Relaxed surfaces of K2Gd4Hf2MgO12 (C2/c)

Miller indices refer to the conventional cell with roughly a = 5.6 Å, b = 38.3 Å, c = 5.6 Å, beta = 90.1°. A slab's termination, or an adsorbate's site, needn't be the most stable one. Unless it was free, the lattice is the bulk crystal's, which may come from another functional.

A (010) slab (8 Gd, 4 Hf, 4 K, 2 Mg and 24 O atoms), relaxed in r2SCAN with the first 22 atoms held:
42
Lattice="5.6038 0 0 -0.0054 5.6098 0 0 0 32.4286" pbc="T T F"
Gd 1.253 2.957 12.044
Gd 4.343 5.458 12.044
O 4.555 3.174 12.56
O 1.041 5.24 12.56
O 3.833 0.377 14.112
O 1.768 2.428 14.112
Gd 1.532 0.132 14.632
Gd 4.069 2.673 14.632
O -0.004 4.207 15.812
Mg 4.203 0 16.214
O -0.001 1.402 16.219
Mg 1.398 2.805 16.214
O 2.798 4.207 16.21
O 2.801 1.402 16.616
Gd 4.332 2.937 17.797
Gd 1.264 5.478 17.797
O 1.028 3.182 18.317
O 4.568 5.233 18.317
O 1.755 0.369 19.868
O 3.846 2.436 19.868
Gd 4.058 0.152 20.385
Gd 1.544 2.653 20.385
K 1.344 2.86 7.786
K 4.251 5.555 7.786
O 1.55 0.156 8.182
O 4.051 2.649 8.182
Hf 1.443 0.044 10.073
Hf 4.159 2.761 10.074
O -0.004 4.207 10.217
O -0.001 1.402 10.635
O 2.798 4.207 10.621
O 2.801 1.402 10.869
O -0.004 4.207 21.56
O -0.001 1.402 21.807
O 2.798 4.207 21.794
O 2.801 1.402 22.212
Hf 4.242 2.849 22.355
Hf 1.354 5.566 22.355
O 4.349 2.961 24.247
O 1.247 5.454 24.247
K 4.149 0.055 24.643
K 1.452 2.75 24.643

A (131) slab (24 Gd, 12 Hf, 12 K, 6 Mg and 72 O atoms), relaxed in r2SCAN with the first 44 atoms held:
126
Lattice="7.9254 0 0 1.9877 20.0587 0 0 0 26.6856" pbc="T T F"
O 4.946 6.704 11.33
O 0.983 7.472 11.568
O 6.925 1.146 11.68
O 2.962 1.186 11.692
Gd 4.949 2.579 11.905
Gd 3.151 8.599 11.918
Gd 6.741 8.599 11.918
K 4.996 15.758 11.971
K 8.863 15.704 12.142
O 0.986 4.649 12.215
Gd 0.976 2.455 12.307
O 2.453 10.575 12.542
O 7.439 10.581 12.523
O 5.154 18.306 12.823
O 8.705 18.288 12.884
O 4.946 12.195 13.035
O 4.939 4.335 13.224
O 8.909 12.806 13.225
Mg 0.981 6.5 13.343
O 2.962 6.504 13.344
Mg 4.944 6.5 13.343
O 6.925 6.496 13.342
Hf 6.868 12.948 13.277
Hf 3.024 12.953 13.263
Hf 6.864 0.047 13.423
Hf 3.019 0.051 13.409
O 0.979 0.193 13.461
O 4.949 8.664 13.462
O 4.942 0.804 13.65
O 3.17 14.77 13.802
O 6.721 14.752 13.862
O 7.435 2.425 14.143
O 2.448 2.419 14.162
Gd 8.912 10.545 14.379
O 0.976 8.351 14.471
K 3.012 17.354 14.544
K 6.88 17.301 14.714
Gd 3.147 4.4 14.767
Gd 6.737 4.4 14.767
Gd 4.939 10.42 14.781
O 6.925 11.814 14.993
O 2.962 11.853 15.006
O 0.979 5.528 15.118
O 4.942 6.295 15.356
O 4.984 8.831 7.656
O 7.011 2.481 7.964
O 2.88 2.556 7.977
K 8.963 17.112 8.237
K 4.909 17.062 8.282
Gd 0.963 3.561 8.415
Gd 5.012 3.526 8.6
Gd 3.237 9.63 8.616
Gd 6.739 9.666 8.574
O 5.56 5.517 8.813
O 4.958 13.691 8.912
O 8.911 13.53 9.145
O 4.76 19.413 9.2
O 9.11 19.386 9.225
Mg 4.994 7.275 9.304
O 1.027 9.66 9.263
O 1.001 5.535 9.414
O 3.065 11.66 9.425
Hf 2.976 13.965 9.396
Hf 6.928 13.987 9.404
O 6.86 11.652 9.469
O 2.934 15.877 9.516
O 6.976 15.903 9.459
Hf 2.93 1.199 9.569
Hf 6.977 1.176 9.588
Mg 0.999 7.583 9.631
O 3.003 7.675 9.643
O 4.95 1.361 9.696
O 6.937 7.837 9.711
O 0.994 1.939 9.933
O 4.898 9.636 10.404
O 6.501 3.464 10.501
O 3.508 3.614 10.454
Gd 8.927 11.51 10.699
Gd 4.952 11.82 10.734
K 6.944 18.6 10.688
Gd 6.983 5.528 10.838
K 2.968 18.518 10.923
Gd 2.768 5.546 11.044
O 3.144 13.464 11.268
O 6.737 13.523 11.285
O 5.138 19.535 15.401
O 8.732 19.594 15.418
Gd 7.119 7.453 15.642
Gd 2.905 7.471 15.847
K 8.907 14.54 15.763
Gd 4.936 1.18 15.951
Gd 0.96 1.489 15.986
K 4.931 14.458 15.998
O 6.38 9.386 16.231
O 3.387 9.536 16.185
O 4.989 3.363 16.282
O 8.894 11.061 16.753
O 2.95 5.163 16.975
O 6.884 5.324 17.043
O 4.938 11.639 16.989
Mg 0.963 5.417 17.055
Hf 2.91 11.823 17.098
Hf 6.958 11.801 17.117
O 3.028 1.348 17.217
O 4.9 17.155 17.227
O 8.941 17.181 17.17
O 6.822 1.34 17.26
O 0.961 7.464 17.272
Hf 4.948 19.071 17.281
Hf 8.899 19.094 17.289
O 0.935 3.34 17.423
Mg 4.894 5.724 17.381
O 7.115 13.645 17.485
O 2.765 13.672 17.461
O 2.964 19.529 17.54
O 6.917 19.368 17.773
O 4.327 7.482 17.873
Gd 3.149 3.334 18.112
Gd 6.651 3.37 18.069
Gd 4.876 9.474 18.086
Gd 0.999 9.438 18.271
K 2.912 15.946 18.449
K 6.966 15.996 18.404
O 7.008 10.444 18.708
O 2.877 10.518 18.722
O 4.903 4.169 19.03

A (11-1) slab (24 Gd, 12 Hf, 12 K, 6 Mg and 72 O atoms), relaxed in r2SCAN with the first 48 atoms held:
126
Lattice="7.933 0 0 1.9811 19.2582 0 0 0 27.2148" pbc="T T F"
O 8.404 6.723 11.542
O 5.494 6.722 11.551
O 2.982 8.414 11.722
Mg 0.999 8.814 11.763
Mg 4.966 8.814 11.763
O 6.949 9.213 11.804
O 1.527 10.905 11.984
O 4.437 10.905 11.975
Gd 5.176 12.962 12.197
Gd 8.722 12.963 12.187
O 2.982 14.133 12.313
O 6.949 14.77 12.379
K 8.843 17.208 12.583
O 6.919 0.639 12.702
K 5.055 17.198 12.678
O 2.974 5.028 12.849
Hf 6.943 2.51 13.043
O 3.016 0.597 13.112
Hf 2.992 2.498 13.161
O 1.001 3.034 13.157
O 4.968 3.075 13.161
Gd 6.951 7.055 13.386
O 6.94 12.297 13.601
O 1.001 8.606 13.733
O 4.968 8.614 13.734
Gd 2.984 10.203 13.711
Gd 2.985 7.017 13.756
O 6.961 4.922 13.867
Gd 6.951 10.165 14.082
O 8.934 14.145 14.306
O 4.968 14.186 14.311
Hf 2.977 14.722 14.307
Hf 6.958 14.71 14.424
O 2.953 16.623 14.356
O 2.995 12.192 14.619
K 0.914 0.021 14.79
O 6.983 16.581 14.765
K 5.059 0.012 14.884
O 6.953 2.45 15.089
O 2.987 3.086 15.155
Gd 0.793 4.258 15.271
Gd 5.18 4.257 15.28
O 1.531 6.314 15.493
O 4.442 6.315 15.484
O 6.953 8.006 15.663
Mg 1.003 8.406 15.705
Mg 4.97 8.406 15.705
O 2.987 8.806 15.746
O 2.985 9.031 7.89
Mg 1.005 9.406 7.926
Mg 4.963 9.402 7.923
O 6.95 9.047 7.953
O 2.998 14.82 8.318
O 6.952 14.412 8.4
Gd 4.868 13.39 8.53
Gd 9.047 13.4 8.514
O 5.043 11.264 8.618
O 8.856 11.275 8.613
K 4.86 17.661 8.659
K 9.032 17.943 8.73
O 2.854 0.916 8.887
O 7.003 1.199 9.079
Hf 2.927 2.774 9.145
O 4.873 3.239 9.117
O 1.033 3.5 9.071
Hf 6.95 3.116 9.183
O 6.649 5.278 9.309
Gd 2.984 7.51 9.688
Gd 6.919 7.298 9.826
O 4.941 8.745 9.779
O 1.033 8.753 9.778
O 2.997 5.34 9.933
Gd 6.952 10.54 9.864
O 2.985 12.809 9.871
Gd 2.981 10.668 10.082
Hf 6.955 15.181 10.347
O 6.962 17.084 10.258
O 8.923 14.635 10.406
O 4.981 14.653 10.407
Hf 2.984 15.109 10.426
O 6.94 12.644 10.638
O 2.98 17.011 10.605
K 4.955 0.579 10.722
K 1.012 0.522 10.88
O 2.933 2.808 11.117
Gd 4.821 4.675 11.129
O 6.984 3.346 11.166
Gd 1.229 4.666 11.261
O 5.477 10.539 15.793
O 8.452 10.515 15.755
Gd 4.747 12.58 16.179
Gd 9.084 12.564 16.295
O 6.92 13.907 16.302
O 3.026 14.408 16.353
K 4.958 16.718 16.574
K 8.949 16.665 16.732
O 2.989 0.187 16.846
O 6.964 4.595 16.766
Hf 2.983 2.096 17.03
Hf 6.945 2.018 17.108
O 0.981 2.542 17.052
O 4.982 2.567 17.052
O 6.937 0.116 17.202
Gd 2.982 6.456 17.388
Gd 6.99 9.955 17.484
O 2.974 11.861 17.487
O 2.973 4.349 17.569
Gd 6.952 6.597 17.637
Gd 2.988 9.737 17.713
O 1.007 8.615 17.786
O 4.964 8.631 17.798
O 7.255 11.948 18.038
Hf 6.957 14.123 18.28
Hf 3.043 14.458 18.325
O 4.938 13.722 18.409
O 9.033 13.967 18.381
O 6.903 16.031 18.377
O 5.052 5.858 18.648
O 3.114 16.312 18.577
O 0.912 5.874 18.664
K 6.837 18.562 18.728
K 3.1 18.841 18.802
Gd 1.097 3.802 18.939
O 6.946 2.797 19.05
Gd 4.854 3.79 18.954
O 2.97 2.352 19.135

A (001) slab (16 Gd, 8 Hf, 8 K, 4 Mg and 48 O atoms), relaxed in r2SCAN with the first 36 atoms held:
84
Lattice="5.6038 0 0 2.8019 19.156 0 0 0 26.7796" pbc="T T F"
O 6.64 7.476 11.611
O 4.563 13.232 11.618
O 4.331 1.543 11.819
Gd 6.865 13.749 11.835
Hf 4.245 3.439 11.94
Gd 4.34 7.996 11.856
K 6.98 18.012 11.89
Mg 1.406 9.578 11.987
Hf 4.172 15.717 12.034
K 1.436 1.144 12.084
Gd 1.552 5.407 12.14
Gd 4.077 11.16 12.119
O 4.085 17.613 12.155
O 3.854 5.924 12.357
O 1.776 11.68 12.364
O 2.809 3.59 13.39
O 5.61 3.972 13.39
O 2.809 9.176 13.39
O 5.61 9.574 13.39
O 2.809 14.926 13.39
O 5.61 15.143 13.39
O 1.763 5.924 14.423
O 3.841 11.68 14.415
Gd 4.066 5.407 14.64
O 7.136 17.613 14.624
K 4.181 1.144 14.695
Gd 7.144 11.16 14.66
Hf 7.049 15.717 14.745
Hf 1.372 3.439 14.839
Mg 4.211 9.578 14.792
Gd 1.277 7.996 14.924
Gd 4.356 13.749 14.944
K 4.24 18.012 14.889
O 1.286 1.543 14.96
O 4.581 7.476 15.169
O 6.658 13.232 15.162
O 3.223 3.699 8.065
O 3.248 15.196 8.077
O 2.106 9.499 8.156
K 4.224 1.121 8.941
O 7.091 17.535 9.03
K 4.276 17.918 9.013
O 1.763 5.817 9.075
Hf 7.243 15.636 9.094
O 1.317 1.629 9.247
Hf 1.575 3.501 9.152
Gd 3.971 5.403 9.175
Mg 3.979 9.612 9.161
O 6.594 13.444 9.249
Gd 7.174 11.229 9.303
O 3.736 11.645 9.253
O 4.522 7.605 9.374
Gd 1.214 7.912 9.384
Gd 4.326 13.757 9.363
O 5.519 4.175 10.427
O 5.667 9.91 10.467
O 5.536 15.524 10.501
O 2.708 3.947 10.717
O 2.701 15.164 10.712
O 2.902 9.503 10.771
O 5.685 10.048 16.029
O 5.438 15.651 15.993
O 5.566 4.312 16.113
O 2.804 4.03 16.22
O 2.851 9.452 16.332
O 2.689 15.18 16.377
O 6.628 7.54 17.248
O 4.546 13.294 17.192
Gd 4.354 7.806 17.443
Gd 6.806 13.667 17.447
Gd 4.024 11.145 17.476
Gd 1.575 5.397 17.601
Mg 6.765 9.698 17.634
Hf 4.366 15.759 17.617
O 4.145 1.817 17.715
Hf 4.46 3.694 17.698
O 4.106 17.631 17.762
K 6.993 18.033 17.837
K 1.414 1.25 17.939
O 1.871 11.577 17.875
O 3.719 5.703 18.119
O 4.946 9.531 18.602
O 6.127 3.916 18.723
O 5.924 15.264 18.696

A (111) slab (24 Gd, 12 Hf, 12 K, 6 Mg and 72 O atoms), relaxed in r2SCAN with the first 48 atoms held:
126
Lattice="7.9254 0 0 -1.9792 19.2584 0 0 0 27.3135" pbc="T T F"
Gd 2.778 7.238 11.521
Gd 7.114 7.238 11.521
O 4.946 8.413 11.643
O 0.983 9.212 11.725
Gd 3.151 10.386 11.847
Gd 6.741 10.386 11.847
O -0.486 12.448 12.05
O 2.453 12.446 12.07
O 4.946 14.132 12.235
O 0.983 14.768 12.301
Hf -1.057 14.918 12.324
Hf 3.024 14.919 12.309
O -1.204 16.801 12.543
O 3.17 16.807 12.48
K 4.991 0.228 12.699
K 0.933 0.209 12.877
O 0.986 6.571 12.915
Gd 4.949 4.481 13.018
O 6.925 3.032 13.079
O 2.962 3.073 13.084
O 4.949 10.754 13.348
Gd 0.976 4.438 13.436
Mg 0.981 8.608 13.657
O 2.962 8.612 13.657
Mg 4.944 8.608 13.657
O 6.925 8.604 13.656
Gd 0.986 12.778 13.877
O 4.939 6.462 13.966
O -1 14.143 14.23
O 2.962 14.184 14.234
Gd 4.939 12.735 14.295
O 0.976 10.645 14.399
K 1.029 17.007 14.436
K 4.896 16.988 14.614
O 3.166 0.415 14.771
O 6.717 0.409 14.833
Hf 3.019 2.298 14.99
Hf 6.864 2.297 15.005
O 0.979 2.448 15.013
O 4.942 3.084 15.079
O -0.491 4.77 15.243
O 2.448 4.768 15.263
Gd 3.147 6.83 15.466
Gd 6.737 6.83 15.467
O 0.979 8.004 15.588
O 4.942 8.804 15.671
Gd -0.816 9.978 15.792
Gd 2.774 9.978 15.792
O 4.899 9.771 7.643
O 4.913 14.928 8.049
O 0.989 14.778 8.199
Gd 3.105 10.76 8.306
Gd 6.639 10.775 8.413
Hf -1.006 15.298 8.359
Hf 2.946 15.377 8.387
O -0.944 17.167 8.505
O 2.893 17.236 8.602
O -1.106 12.914 8.736
K 1.027 0.452 8.764
O 3.039 12.83 8.802
K 4.908 0.538 9.01
O 0.918 10.881 8.994
O 2.871 3.575 9.136
O 7.043 3.694 9.123
O 4.429 6.782 9.275
Gd 1.028 4.807 9.382
Mg 4.88 8.613 9.548
Gd 4.867 4.833 9.576
Mg 0.96 8.981 9.786
O 6.893 9.012 9.821
O 2.94 9.198 9.858
O 0.966 6.9 10.002
Gd 0.979 13.08 10.008
Gd 4.936 13.32 9.998
O 5.031 11.097 10.196
O -1.105 14.943 10.288
O 3.042 14.906 10.281
K 5 17.369 10.485
K 0.921 17.254 10.595
O 7.126 0.879 10.662
O 2.762 0.817 10.769
Hf 2.912 2.707 11.034
O 4.936 2.822 11.037
Hf 6.963 2.756 10.981
O 0.978 3.506 11.185
O 3.394 5.115 11.417
O 6.408 5.174 11.362
O 6.493 12.101 15.897
O 3.48 12.042 15.951
O 0.985 13.71 16.128
O 4.952 14.394 16.277
Hf -0.95 14.509 16.279
Hf 2.924 14.46 16.332
O -0.799 16.399 16.544
O 2.762 16.337 16.651
K -0.938 19.22 16.718
K 2.908 19.105 16.828
O 3.067 2.273 17.026
O 6.845 2.31 17.032
O 4.856 6.119 17.117
Gd 4.952 3.896 17.315
Gd 0.984 4.136 17.305
O 0.996 10.316 17.311
O 6.948 8.018 17.456
Mg 1.002 8.235 17.528
O 2.995 8.204 17.492
Gd 5.02 12.383 17.738
Mg 5.007 8.603 17.765
Gd 0.934 12.409 17.931
O 5.458 10.434 18.038
O 2.844 13.522 18.191
O -0.909 13.641 18.177
O 1.044 6.335 18.319
K 4.979 16.678 18.303
O 6.849 4.386 18.512
K 0.935 16.764 18.55
O 3.068 4.302 18.578
O 5.015 19.238 18.711
O 2.906 0.049 18.808
Hf 6.942 1.839 18.926
Gd 3.249 6.441 18.901
Hf 2.968 1.918 18.954
Gd 6.783 6.456 19.008
O 0.974 2.438 19.114
O 4.974 2.289 19.264
O 4.989 7.445 19.671

A (13-1) slab (24 Gd, 12 Hf, 12 K, 6 Mg and 72 O atoms), relaxed in r2SCAN with the first 46 atoms held:
126
Lattice="7.933 0 0 -1.9896 20.057 0 0 0 26.9167" pbc="T T F"
O 2.978 13.986 11.448
O 0.997 7.684 11.567
O 4.963 7.676 11.565
O 2.982 1.374 11.684
O 6.949 1.985 11.873
Gd 6.946 9.246 11.857
K 4.872 16.336 12.128
Gd 1.209 3.108 12.227
Gd 4.755 3.111 12.218
Gd 2.98 9.136 12.213
O 2.97 11.321 12.16
K 1.084 16.308 12.219
O 0.471 5.086 12.831
O 5.494 5.083 12.84
O 4.93 18.95 12.773
O -0.976 11.018 13.138
O 0.997 13.034 13.227
O 4.963 12.994 13.215
O 1.027 18.828 13.166
O 2.982 6.709 13.339
Hf -0.994 13.56 13.329
Hf 2.988 13.525 13.442
Hf 6.943 0.66 13.475
Mg 0.999 7.093 13.458
Mg 4.966 7.093 13.458
Hf 2.992 0.625 13.588
O 6.949 7.476 13.577
O 1.001 1.151 13.689
O 4.968 1.191 13.702
O 2.974 3.167 13.779
O -1.018 15.414 13.751
O 1.527 9.099 14.086
O 4.437 9.102 14.077
O 3.012 15.292 14.144
Gd 6.951 5.049 14.704
Gd 0.789 11.077 14.69
Gd 5.176 11.074 14.699
K -1.076 17.934 14.698
O 6.961 2.864 14.757
K 3.07 17.906 14.789
O 2.982 12.2 15.043
Gd 2.985 4.939 15.06
O -0.984 12.811 15.233
O 1.001 6.501 15.349
O 4.968 6.509 15.352
O 6.953 0.199 15.469
O 1.042 9.372 7.823
O 6.931 2.917 7.956
K 0.959 17.546 8.141
O 2.952 3.193 8.172
K 4.973 17.743 8.172
O -0.753 12.512 8.292
O -1.074 16.026 8.373
Gd 0.875 4.072 8.588
Gd 5.028 4.112 8.645
Gd -0.78 10.33 8.565
Gd 2.718 10.297 8.75
O 0.928 19.945 9.099
Hf -1.013 14.271 9.153
O 4.652 6.089 9.362
O 2.797 12.395 9.359
O 1.14 5.992 9.474
Mg 0.946 7.96 9.48
O 4.893 14.127 9.475
O 4.992 19.981 9.467
Hf 2.962 1.708 9.619
O 6.9 8.229 9.639
Hf 2.948 14.657 9.594
Hf 6.927 1.802 9.727
Mg 4.941 8.04 9.679
O 0.954 14.455 9.711
O 3.052 16.576 9.698
O 2.947 8.463 9.846
O 5.079 10.343 9.759
O 4.924 2.208 9.939
O 1.001 2.272 9.963
O 6.851 4.188 10.164
O 0.568 10.418 10.338
K 2.908 19.148 10.809
Gd 4.714 12.291 10.863
K -0.921 19.29 10.921
O 2.997 3.988 10.991
Gd 2.938 6.165 10.972
Gd 1.11 12.432 10.961
Gd 6.967 6.051 11.21
O -1.058 13.449 11.212
O 3.056 0.736 15.705
Gd 2.964 8.135 15.707
Gd 6.993 8.02 15.945
O -0.999 10.197 15.926
Gd 0.888 1.753 15.955
K 0.929 14.952 15.995
Gd 5.217 1.894 16.054
K 5.033 15.094 16.108
O 1.43 3.767 16.579
O 3.08 9.997 16.752
O 0.997 11.913 16.954
O 5.007 11.977 16.977
O 6.984 5.722 17.071
O 4.852 3.842 17.158
Mg 4.99 6.145 17.238
Hf 3.004 12.383 17.19
O 4.889 17.666 17.219
O -0.946 19.787 17.205
O 3.032 5.956 17.278
Hf -0.964 12.477 17.298
Hf 4.994 19.585 17.323
O 5.038 0.058 17.441
Mg 1.052 6.225 17.436
O 0.858 8.193 17.443
O 2.95 14.261 17.45
O 7.134 1.79 17.558
O 5.279 8.096 17.555
O -0.919 14.297 17.818
Hf 1.021 19.971 17.764
Gd 7.213 3.888 18.167
Gd 1.123 10.113 18.329
Gd 4.903 10.073 18.272
Gd 2.778 3.855 18.351
O 1.083 18.216 18.544
O 2.751 1.673 18.624
O -0.954 10.992 18.745
K 2.968 16.499 18.744
K -0.95 16.697 18.776
O 3 11.268 18.96
O 0.957 4.813 19.093

A (13-1) slab (24 Gd, 12 Hf, 12 K, 6 Mg and 72 O atoms), relaxed in r2SCAN with the first 56 atoms held:
126
Lattice="7.933 0 0 -1.9896 20.057 0 0 0 27.5552" pbc="T T F"
O 4.963 12.994 11.642
O 1.027 18.828 11.593
O 0.997 13.034 11.654
O 2.982 6.709 11.766
Hf -0.994 13.56 11.756
Hf 6.943 0.66 11.902
Mg 0.999 7.093 11.885
Mg 4.966 7.093 11.885
Hf 2.988 13.525 11.869
Hf 2.992 0.625 12.015
O 6.949 7.476 12.004
O 1.001 1.151 12.116
O 4.968 1.191 12.128
O 2.974 3.167 12.206
O -1.018 15.414 12.177
O 1.527 9.099 12.513
O 4.437 9.102 12.504
O 3.012 15.292 12.571
Gd 6.951 5.049 13.131
Gd 0.789 11.077 13.117
Gd 5.176 11.074 13.126
K -1.076 17.934 13.125
O 6.961 2.864 13.184
K 3.07 17.906 13.216
Gd 2.985 4.939 13.487
O 2.982 12.2 13.47
O -0.984 12.811 13.66
O 1.001 6.501 13.776
O 4.968 6.509 13.779
O 6.953 0.199 13.895
O 2.987 0.81 14.085
Gd 2.984 8.072 14.069
K 0.91 15.162 14.339
Gd 0.793 1.936 14.429
Gd 5.18 1.934 14.439
Gd 6.951 7.961 14.424
O -0.993 10.147 14.372
K 5.055 15.134 14.43
O 4.442 3.912 15.042
O 0.967 17.775 14.985
O 1.531 3.909 15.051
O 2.995 9.844 15.349
O 1.001 11.82 15.427
O 4.968 11.859 15.439
O 4.997 17.653 15.378
Hf 2.977 12.386 15.54
O 6.953 5.534 15.551
Mg 1.003 5.918 15.67
Mg 4.97 5.918 15.67
Hf -0.975 12.351 15.653
Hf 0.992 19.542 15.687
O 2.987 6.302 15.789
Hf 4.973 19.507 15.799
O 1.005 0.016 15.913
O 2.982 20.034 15.901
O 2.953 14.24 15.962
O 0.921 14.303 7.698
O 5.03 14.344 7.721
O 2.98 12.436 7.943
Hf 2.969 14.716 8.001
O 6.947 7.896 8.194
O 2.98 8.083 8.245
Hf -0.98 14.784 8.191
Mg 0.983 8.405 8.266
Mg 4.976 8.404 8.267
O 2.935 16.553 8.451
O -0.949 16.445 9.008
O 0.86 10.076 9.316
O 5.095 10.075 9.32
Gd 1.277 12.257 9.285
Gd 4.678 12.259 9.283
K 2.856 19.085 9.349
O 2.98 4.066 9.425
K -0.852 19.026 9.508
Gd 2.979 6.194 9.638
O -0.986 13.38 9.616
Gd 6.948 6.162 9.856
O 0.972 7.34 9.933
O 4.99 7.335 9.932
O 2.977 14.138 9.899
O 2.989 1.366 10.129
O 6.948 2.055 10.311
Gd 6.945 9.318 10.395
K 4.803 16.353 10.545
Gd 1.274 2.976 10.613
Gd 4.69 2.983 10.611
Gd 2.98 9.333 10.556
O 2.971 11.474 10.65
K 1.153 16.307 10.668
O 4.925 18.972 11.111
O 0.468 5.011 11.283
O 5.494 5.011 11.292
O -0.979 11.077 11.62
O 6.95 1.967 15.904
O 0.48 8.037 16.194
O 5.497 8.038 16.199
O -0.946 14.084 16.453
O 2.999 1.456 16.863
Gd 1.277 10.045 16.926
Gd 4.698 10.051 16.922
K 2.821 16.786 16.893
Gd 2.99 3.541 16.987
K -0.817 16.74 17.013
Gd 6.96 3.64 17.226
O -0.979 10.925 17.236
O 2.982 11.622 17.425
Gd 6.952 6.968 17.582
O 1.002 18.893 17.651
O 0.917 5.813 17.776
O 5.054 5.813 17.776
Gd 2.987 6.816 17.897
O 4.966 19.676 17.941
O 0.932 2.875 18.041
O 5.055 2.878 18.044
O 2.989 8.895 18.082
K 4.831 14.08 18.057
K 1.117 14.034 18.232
Gd 1.281 0.74 18.265
Gd 4.704 0.743 18.262
O 4.931 16.611 18.543
O 1.045 16.502 19.115
Hf 4.96 18.271 19.37
O 2.99 0.551 19.601
Hf 1.011 18.35 19.558
O -1.055 18.693 19.855
O 3.064 18.733 19.879
